Relaxed structures: F-43m InSb(100) on P-3m1 Pr2O3(0001)

6 cells of InSb(100) on 10 of Pr2O3(0001), with [010] along [1-100]; the film is strained by +3.0% and −0.9% in the plane and −1.2% along its normal. The learned potential PET-MAD placed the film on the substrate, for up to three pairs of terminations. DFT then relaxed up to 6 Å on each side of the interface, with the rest of the substrate held and the rest of the film rigid, and the same atoms of each slab alone.

The interface (42 In, 90 O, 60 Pr and 42 Sb atoms), relaxed in r2SCAN+rVV10:
234
Lattice="0 6.7234 0 -19.4089 0 0 0 0 53.76" pbc="T T F"
O -15.528 2.239 7.418
O -11.646 2.239 7.418
O -7.764 2.239 7.418
O -3.883 2.239 7.418
O -0.001 2.239 7.418
O -17.469 5.6 7.418
O -13.587 5.6 7.418
O -9.705 5.6 7.418
O -5.823 5.6 7.418
O -1.942 5.6 7.418
Pr -17.47 1.116 8.075
Pr -13.588 1.116 8.075
Pr -9.706 1.116 8.075
Pr -5.825 1.116 8.075
Pr -1.943 1.116 8.075
Pr -15.529 4.478 8.075
Pr -11.647 4.478 8.075
Pr -7.766 4.478 8.075
Pr -3.884 4.478 8.075
Pr -0.002 4.478 8.075
O -19.406 0.006 9.628
O -15.524 0.006 9.628
O -11.642 0.006 9.628
O -7.761 0.006 9.628
O -3.879 0.006 9.628
O -17.465 3.368 9.628
O -13.583 3.368 9.628
O -9.701 3.368 9.628
O -5.82 3.368 9.628
O -1.938 3.368 9.628
Pr -15.529 2.24 11.143
Pr -11.648 2.24 11.143
Pr -7.766 2.24 11.143
Pr -3.884 2.24 11.143
Pr -0.002 2.24 11.143
Pr -17.47 5.601 11.143
Pr -13.588 5.601 11.143
Pr -9.707 5.601 11.143
Pr -5.825 5.601 11.143
Pr -1.943 5.601 11.143
O -17.466 1.121 11.826
O -13.584 1.121 11.826
O -9.703 1.121 11.826
O -5.821 1.121 11.826
O -1.939 1.121 11.826
O -15.525 4.483 11.826
O -11.643 4.483 11.826
O -7.762 4.483 11.826
O -3.88 4.483 11.826
O 0.002 4.483 11.826
O -15.527 2.241 13.617
O -11.645 2.241 13.617
O -7.764 2.241 13.617
O -3.882 2.241 13.617
O 0 2.241 13.617
O -17.468 5.603 13.617
O -13.586 5.603 13.617
O -9.705 5.603 13.617
O -5.823 5.603 13.617
O -1.941 5.603 13.617
Pr -17.468 1.121 14.266
Pr -13.586 1.121 14.266
Pr -9.705 1.121 14.266
Pr -5.823 1.121 14.266
Pr -1.941 1.121 14.266
Pr -15.527 4.482 14.266
Pr -11.645 4.482 14.266
Pr -7.764 4.482 14.266
Pr -3.882 4.482 14.266
Pr 0 4.482 14.266
O -15.527 0 15.753
O -11.645 0 15.753
O -7.764 0 15.753
O -3.882 0 15.753
O 0 0 15.753
O -17.468 3.362 15.753
O -13.586 3.362 15.753
O -9.705 3.362 15.753
O -5.823 3.362 15.753
O -1.941 3.362 15.753
Pr -15.527 2.241 17.241
Pr -11.645 2.241 17.241
Pr -7.764 2.241 17.241
Pr -3.882 2.241 17.241
Pr 0 2.241 17.241
Pr -17.468 5.603 17.241
Pr -13.586 5.603 17.241
Pr -9.705 5.603 17.241
Pr -5.823 5.603 17.241
Pr -1.941 5.603 17.241
O -17.468 1.121 17.89
O -13.586 1.121 17.89
O -9.705 1.121 17.89
O -5.823 1.121 17.89
O -1.941 1.121 17.89
O -15.527 4.482 17.89
O -11.645 4.482 17.89
O -7.764 4.482 17.89
O -3.882 4.482 17.89
O 0 4.482 17.89
O -3.894 2.218 19.631
O -15.487 2.253 19.618
O -7.746 2.276 19.621
O -0.01 2.278 19.619
O -11.683 2.244 19.678
O -17.516 5.597 19.695
O -13.587 5.637 19.684
O -9.688 5.572 19.656
O -5.833 5.6 19.68
O -1.891 5.559 19.807
Pr -13.608 1.136 20.317
Pr -9.683 1.124 20.289
Pr -5.856 1.129 20.308
Pr -1.923 1.143 20.301
Pr -17.46 1.165 20.315
Pr -15.548 4.492 20.317
Pr -11.65 4.494 20.308
Pr -7.762 4.474 20.35
Pr -3.908 4.451 20.294
Pr -19.353 4.41 20.415
O -17.269 3.244 21.715
O -15.757 0.089 21.826
O -7.868 0.174 21.786
O -2.069 3.124 21.843
O -9.719 3.249 21.771
O -5.746 3.304 21.758
O -13.614 3.447 21.808
O -11.483 6.711 21.806
O -3.838 6.702 21.843
O -19.398 0.427 21.966
Pr -11.646 2.215 23.188
Pr -3.944 2.266 23.202
Pr -15.502 2.38 23.248
O -19.376 4.518 23.154
Pr -2.027 5.597 23.188
Pr -7.772 2.262 23.348
Pr -9.736 5.622 23.274
Pr -13.531 5.554 23.433
Pr -5.76 5.644 23.429
Pr -17.432 5.783 23.363
Pr -0.103 2.233 23.472
O -7.75 4.552 23.62
O -13.589 1.098 23.651
O -11.585 4.39 23.818
O -5.848 1.161 23.893
O -3.839 4.445 23.906
O -15.566 4.615 23.892
O -9.737 1.126 24.172
O -2.111 0.962 24.25
O -17.41 1.349 24.281
In -2.856 1.012 26.323
In -16.608 1.183 26.331
In -9.749 1.133 26.362
Sb -14.479 2.936 26.718
Sb -11.675 5.959 26.82
Sb -4.992 6.02 26.797
Sb -7.842 3.033 26.851
Sb -1.258 3.168 26.863
Sb -18.223 5.773 26.876
In -13.05 1.148 28.487
In -6.455 1.115 28.495
In -0.03 1.135 28.548
In -16.209 4.45 28.465
In -9.775 4.493 28.48
In -3.253 4.493 28.495
Sb -17.795 2.794 30.144
Sb -11.374 2.788 30.109
Sb -4.854 2.802 30.12
Sb -14.627 6.153 30.11
Sb -8.125 6.171 30.101
Sb -1.667 6.179 30.138
In -16.212 1.118 31.728
In -9.742 1.118 31.728
In -3.273 1.118 31.728
In -12.977 4.479 31.728
In -6.508 4.479 31.728
In -0.038 4.479 31.728
Sb -14.595 2.799 33.341
Sb -8.125 2.799 33.341
Sb -1.655 2.799 33.341
Sb -17.829 6.16 33.341
Sb -11.36 6.16 33.341
Sb -4.89 6.16 33.341
In -12.977 1.118 34.954
In -6.508 1.118 34.954
In -0.038 1.118 34.954
In -16.212 4.479 34.954
In -9.742 4.479 34.954
In -3.273 4.479 34.954
Sb -17.829 2.799 36.567
Sb -11.36 2.799 36.567
Sb -4.89 2.799 36.567
Sb -14.595 6.16 36.567
Sb -8.125 6.16 36.567
Sb -1.655 6.16 36.567
In -16.212 1.118 38.18
In -9.742 1.118 38.18
In -3.273 1.118 38.18
In -12.977 4.479 38.18
In -6.508 4.479 38.18
In -0.038 4.479 38.18
Sb -14.595 2.799 39.793
Sb -8.125 2.799 39.793
Sb -1.655 2.799 39.793
Sb -17.829 6.16 39.793
Sb -11.36 6.16 39.793
Sb -4.89 6.16 39.793
In -12.977 1.118 41.406
In -6.508 1.118 41.406
In -0.038 1.118 41.406
In -16.212 4.479 41.406
In -9.742 4.479 41.406
In -3.273 4.479 41.406
Sb -17.84 2.791 43
Sb -11.37 2.791 43
Sb -4.901 2.791 43
Sb -14.581 6.166 43.003
Sb -8.111 6.166 43.003
Sb -1.642 6.166 43.003
In -16.218 1.111 44.635
In -9.748 1.111 44.635
In -3.279 1.111 44.635
In -12.977 4.472 44.647
In -6.508 4.472 44.647
In -0.038 4.472 44.647
In -12.988 1.104 46.265
In -6.518 1.104 46.265
In -0.048 1.104 46.265
Sb -14.857 3.042 46.319
Sb -8.387 3.042 46.319
Sb -1.917 3.042 46.319
Sb -17.571 5.903 46.324
Sb -11.102 5.903 46.324
Sb -4.632 5.903 46.324

The strained slab of F-43m InSb(100) alone (42 In and 42 Sb atoms), relaxed in r2SCAN+rVV10:
84
Lattice="0 6.7234 0 -19.4089 0 0 0 0 33.6" pbc="T T F"
In -16.211 1.157 6.91
In -9.741 1.158 6.909
In -3.273 1.158 6.908
Sb -14.334 3.085 7.008
Sb -7.863 3.085 7.007
Sb -1.396 3.084 7.007
Sb -18.091 5.956 7.007
Sb -11.621 5.957 7.006
Sb -5.152 5.955 7.006
In -12.981 1.156 8.734
In -6.511 1.156 8.733
In -0.042 1.155 8.733
In -16.216 4.518 8.713
In -9.746 4.518 8.713
In -3.278 4.518 8.713
Sb -17.825 2.834 10.361
Sb -11.355 2.835 10.361
Sb -4.886 2.834 10.361
Sb -14.605 6.197 10.361
Sb -8.135 6.197 10.361
Sb -1.666 6.197 10.361
In -16.216 1.153 11.961
In -9.746 1.153 11.961
In -3.277 1.153 11.961
In -12.981 4.514 11.961
In -6.511 4.514 11.961
In -0.042 4.514 11.961
Sb -14.598 2.834 13.574
Sb -8.129 2.834 13.574
Sb -1.659 2.834 13.574
Sb -17.833 6.195 13.574
Sb -11.364 6.195 13.574
Sb -4.894 6.195 13.574
In -12.981 1.153 15.187
In -6.511 1.153 15.187
In -0.042 1.153 15.187
In -16.216 4.514 15.187
In -9.746 4.514 15.187
In -3.277 4.514 15.187
Sb -17.833 2.834 16.8
Sb -11.364 2.834 16.8
Sb -4.894 2.834 16.8
Sb -14.598 6.195 16.8
Sb -8.129 6.195 16.8
Sb -1.659 6.195 16.8
In -16.216 1.153 18.413
In -9.746 1.153 18.413
In -3.277 1.153 18.413
In -12.981 4.514 18.413
In -6.511 4.514 18.413
In -0.042 4.514 18.413
Sb -14.598 2.834 20.026
Sb -8.129 2.834 20.026
Sb -1.659 2.834 20.026
Sb -17.833 6.195 20.026
Sb -11.364 6.195 20.026
Sb -4.894 6.195 20.026
In -12.981 1.153 21.639
In -6.511 1.153 21.639
In -0.042 1.153 21.639
In -16.216 4.514 21.639
In -9.746 4.514 21.639
In -3.277 4.514 21.639
Sb -17.844 2.826 23.233
Sb -11.374 2.826 23.233
Sb -4.905 2.826 23.233
Sb -14.585 6.201 23.236
Sb -8.115 6.201 23.236
Sb -1.646 6.201 23.236
In -16.222 1.146 24.869
In -9.752 1.146 24.869
In -3.283 1.146 24.869
In -12.981 4.507 24.88
In -6.512 4.507 24.88
In -0.042 4.507 24.88
In -12.992 1.139 26.498
In -6.522 1.139 26.498
In -0.052 1.139 26.498
Sb -14.861 3.077 26.552
Sb -8.391 3.077 26.552
Sb -1.921 3.077 26.552
Sb -17.575 5.938 26.557
Sb -11.106 5.938 26.557
Sb -4.636 5.938 26.557

The interface (42 In, 90 O, 60 Pr and 42 Sb atoms), relaxed in r2SCAN+rVV10:
234
Lattice="0 6.7234 0 -19.4089 0 0 0 0 56" pbc="T T F"
O -15.528 2.239 7.533
O -11.646 2.239 7.533
O -7.764 2.239 7.533
O -3.883 2.239 7.533
O -0.001 2.239 7.533
O -17.469 5.6 7.533
O -13.587 5.6 7.533
O -9.705 5.6 7.533
O -5.823 5.6 7.533
O -1.942 5.6 7.533
Pr -17.47 1.116 8.189
Pr -13.588 1.116 8.189
Pr -9.706 1.116 8.189
Pr -5.825 1.116 8.189
Pr -1.943 1.116 8.189
Pr -15.529 4.478 8.189
Pr -11.647 4.478 8.189
Pr -7.766 4.478 8.189
Pr -3.884 4.478 8.189
Pr -0.002 4.478 8.189
O -19.406 0.006 9.742
O -15.524 0.006 9.742
O -11.642 0.006 9.742
O -7.761 0.006 9.742
O -3.879 0.006 9.742
O -17.465 3.368 9.742
O -13.583 3.368 9.742
O -9.701 3.368 9.742
O -5.82 3.368 9.742
O -1.938 3.368 9.742
Pr -15.529 2.24 11.257
Pr -11.648 2.24 11.257
Pr -7.766 2.24 11.257
Pr -3.884 2.24 11.257
Pr -0.002 2.24 11.257
Pr -17.47 5.601 11.257
Pr -13.588 5.601 11.257
Pr -9.707 5.601 11.257
Pr -5.825 5.601 11.257
Pr -1.943 5.601 11.257
O -17.466 1.121 11.94
O -13.584 1.121 11.94
O -9.703 1.121 11.94
O -5.821 1.121 11.94
O -1.939 1.121 11.94
O -15.525 4.483 11.94
O -11.643 4.483 11.94
O -7.762 4.483 11.94
O -3.88 4.483 11.94
O 0.002 4.483 11.94
O -15.527 2.241 13.731
O -11.645 2.241 13.731
O -7.764 2.241 13.731
O -3.882 2.241 13.731
O 0 2.241 13.731
O -17.468 5.603 13.731
O -13.586 5.603 13.731
O -9.705 5.603 13.731
O -5.823 5.603 13.731
O -1.941 5.603 13.731
Pr -17.468 1.121 14.38
Pr -13.586 1.121 14.38
Pr -9.705 1.121 14.38
Pr -5.823 1.121 14.38
Pr -1.941 1.121 14.38
Pr -15.527 4.482 14.38
Pr -11.645 4.482 14.38
Pr -7.764 4.482 14.38
Pr -3.882 4.482 14.38
Pr 0 4.482 14.38
O -15.527 0 15.868
O -11.645 0 15.868
O -7.764 0 15.868
O -3.882 0 15.868
O 0 0 15.868
O -17.468 3.362 15.868
O -13.586 3.362 15.868
O -9.705 3.362 15.868
O -5.823 3.362 15.868
O -1.941 3.362 15.868
Pr -15.527 2.241 17.355
Pr -11.645 2.241 17.355
Pr -7.764 2.241 17.355
Pr -3.882 2.241 17.355
Pr 0 2.241 17.355
Pr -17.468 5.603 17.355
Pr -13.586 5.603 17.355
Pr -9.705 5.603 17.355
Pr -5.823 5.603 17.355
Pr -1.941 5.603 17.355
O -17.468 1.121 18.004
O -13.586 1.121 18.004
O -9.705 1.121 18.004
O -5.823 1.121 18.004
O -1.941 1.121 18.004
O -15.527 4.482 18.004
O -11.645 4.482 18.004
O -7.764 4.482 18.004
O -3.882 4.482 18.004
O 0 4.482 18.004
O -15.556 2.211 19.676
O -7.708 2.243 19.73
O -3.887 2.205 19.72
O -11.637 2.312 19.762
O -0.024 2.295 19.759
O -13.585 5.59 19.822
O -5.789 5.593 19.81
O -17.505 5.587 19.93
O -9.7 5.593 19.864
O -1.923 5.59 19.875
Pr -5.831 1.122 20.416
Pr -1.947 1.145 20.444
Pr -17.477 1.17 20.41
Pr -13.577 1.163 20.411
Pr -9.704 1.171 20.434
Pr -15.497 4.4 20.408
Pr -3.887 4.402 20.43
Pr -7.759 4.462 20.425
Pr -11.66 4.504 20.517
Pr -0.011 4.464 20.491
O -13.896 3.2 21.839
O -7.642 0.034 21.917
O -11.701 0.292 21.853
O -9.433 3.213 21.866
O -15.533 0.005 21.99
O -0.048 0.451 22.006
O -17.278 3.13 21.969
O -2.266 3.2 22.047
O -5.595 3.301 21.989
O -3.775 6.695 22.094
O -11.711 4.481 23.047
O 0 4.565 23
Pr -17.352 5.644 23.243
Pr -9.623 5.529 23.331
Pr -11.614 2.163 23.419
Pr -13.607 5.742 23.396
Pr -5.828 5.69 23.404
Pr -1.991 5.651 23.418
Pr -7.785 2.217 23.487
Pr -19.342 2.266 23.463
Pr -15.488 2.309 23.477
Pr -3.919 2.282 23.568
O -7.644 4.491 23.927
O -9.651 0.978 23.997
O -13.596 1.188 24.114
O -15.476 4.567 24.119
O -5.818 1.119 24.197
O -17.433 1.019 24.315
O -1.908 1.04 24.407
O -3.976 4.581 24.523
Sb -10.232 3.722 25.993
Sb -1.276 3.949 26.345
Sb -17.151 4.313 26.276
In -11.346 6.63 26.271
In -17.788 0.455 26.414
In -1.163 1.092 26.497
In -3.923 4.723 26.722
In -8.224 2.492 27.325
In -14.823 3.52 27.72
Sb -12.195 4.235 28.115
Sb -3.259 0.403 28.213
Sb -15.766 0.942 28.337
Sb -6.116 3.948 28.327
Sb -9.543 0.396 28.494
Sb -18.982 4.268 28.53
In -14.31 5.612 29.899
In -17.591 2.233 30.033
In -4.617 2.24 29.995
In -11.116 2.269 29.959
In -7.802 5.581 30.031
In -1.536 5.802 30.024
Sb -19.226 0.62 31.619
Sb -12.756 0.62 31.619
Sb -6.287 0.62 31.619
Sb -15.991 3.981 31.619
Sb -9.522 3.981 31.619
Sb -3.052 3.981 31.619
In -14.374 2.3 33.232
In -7.904 2.3 33.232
In -1.435 2.3 33.232
In -17.609 5.662 33.232
In -11.139 5.662 33.232
In -4.669 5.662 33.232
Sb -15.991 0.62 34.845
Sb -9.522 0.62 34.845
Sb -3.052 0.62 34.845
Sb -19.226 3.981 34.845
Sb -12.756 3.981 34.845
Sb -6.287 3.981 34.845
In -17.609 2.3 36.458
In -11.139 2.3 36.458
In -4.669 2.3 36.458
In -14.374 5.662 36.458
In -7.904 5.662 36.458
In -1.435 5.662 36.458
Sb -19.226 0.62 38.071
Sb -12.756 0.62 38.071
Sb -6.287 0.62 38.071
Sb -15.991 3.981 38.071
Sb -9.522 3.981 38.071
Sb -3.052 3.981 38.071
In -14.374 2.3 39.684
In -7.904 2.3 39.684
In -1.435 2.3 39.684
In -17.609 5.662 39.684
In -11.139 5.662 39.684
In -4.669 5.662 39.684
Sb -15.991 0.62 41.297
Sb -9.522 0.62 41.297
Sb -3.052 0.62 41.297
Sb -19.226 3.981 41.297
Sb -12.756 3.981 41.297
Sb -6.287 3.981 41.297
In -17.602 2.276 42.901
In -11.132 2.276 42.901
In -4.662 2.276 42.901
In -14.382 5.682 42.9
In -7.912 5.682 42.9
In -1.442 5.682 42.9
Sb -15.996 3.986 44.516
Sb -9.527 3.986 44.516
Sb -3.057 3.986 44.516
Sb -19.236 0.623 44.561
Sb -12.766 0.623 44.561
Sb -6.296 0.623 44.561
In -13.985 2.713 46.043
In -7.515 2.713 46.043
In -1.046 2.713 46.043
In -18.028 5.249 46.03
In -11.558 5.249 46.03
In -5.089 5.249 46.03
Sb -19.19 3.944 48.142
Sb -12.72 3.944 48.142
Sb -6.251 3.944 48.142

The strained slab of F-43m InSb(100) alone (42 In and 42 Sb atoms), relaxed in r2SCAN+rVV10:
84
Lattice="0 6.7234 0 -19.4089 0 0 0 0 38.4" pbc="T T F"
Sb -9.716 3.644 7.659
Sb -1.866 3.801 7.851
Sb -18.419 4.218 8.631
In -8.134 2.675 9.616
In -18.289 0.077 9.74
In -1.11 1.824 9.746
In -3.658 4.887 9.75
In -10.526 5.238 9.729
In -15.46 3.439 9.936
Sb -15.788 0.64 11.004
Sb -12.689 3.961 11.05
Sb -6.042 3.954 11.063
Sb -3.078 0.493 11.214
Sb -9.3 0.613 11.181
Sb -19.149 3.779 11.368
In -11.033 2.341 12.741
In -17.279 2.193 12.833
In -4.556 2.312 12.83
In -7.67 5.647 12.78
In -14.182 5.66 12.756
In -1.292 5.717 12.804
Sb -19.054 0.625 14.413
Sb -12.584 0.625 14.413
Sb -6.115 0.625 14.413
Sb -15.819 3.987 14.413
Sb -9.35 3.987 14.413
Sb -2.88 3.987 14.413
In -14.202 2.306 16.026
In -7.732 2.306 16.026
In -1.262 2.306 16.026
In -17.437 5.668 16.026
In -10.967 5.668 16.026
In -4.497 5.668 16.026
Sb -15.819 0.625 17.639
Sb -9.35 0.625 17.639
Sb -2.88 0.625 17.639
Sb -19.054 3.987 17.639
Sb -12.584 3.987 17.639
Sb -6.115 3.987 17.639
In -17.437 2.306 19.252
In -10.967 2.306 19.252
In -4.497 2.306 19.252
In -14.202 5.668 19.252
In -7.732 5.668 19.252
In -1.262 5.668 19.252
Sb -19.054 0.625 20.865
Sb -12.584 0.625 20.865
Sb -6.115 0.625 20.865
Sb -15.819 3.987 20.865
Sb -9.35 3.987 20.865
Sb -2.88 3.987 20.865
In -14.202 2.306 22.477
In -7.732 2.306 22.477
In -1.262 2.306 22.477
In -17.437 5.668 22.477
In -10.967 5.668 22.477
In -4.497 5.668 22.477
Sb -15.819 0.625 24.09
Sb -9.35 0.625 24.09
Sb -2.88 0.625 24.09
Sb -19.054 3.987 24.09
Sb -12.584 3.987 24.09
Sb -6.115 3.987 24.09
In -17.43 2.282 25.695
In -10.96 2.282 25.695
In -4.49 2.282 25.695
In -14.21 5.688 25.693
In -7.74 5.688 25.693
In -1.27 5.688 25.693
Sb -15.825 3.992 27.31
Sb -9.355 3.992 27.31
Sb -2.885 3.992 27.31
Sb -19.064 0.628 27.355
Sb -12.594 0.628 27.355
Sb -6.124 0.628 27.355
In -13.813 2.719 28.836
In -7.343 2.719 28.836
In -0.874 2.719 28.836
In -17.856 5.254 28.824
In -11.386 5.254 28.824
In -4.916 5.254 28.824
Sb -19.018 3.95 30.935
Sb -12.548 3.95 30.935
Sb -6.079 3.95 30.935
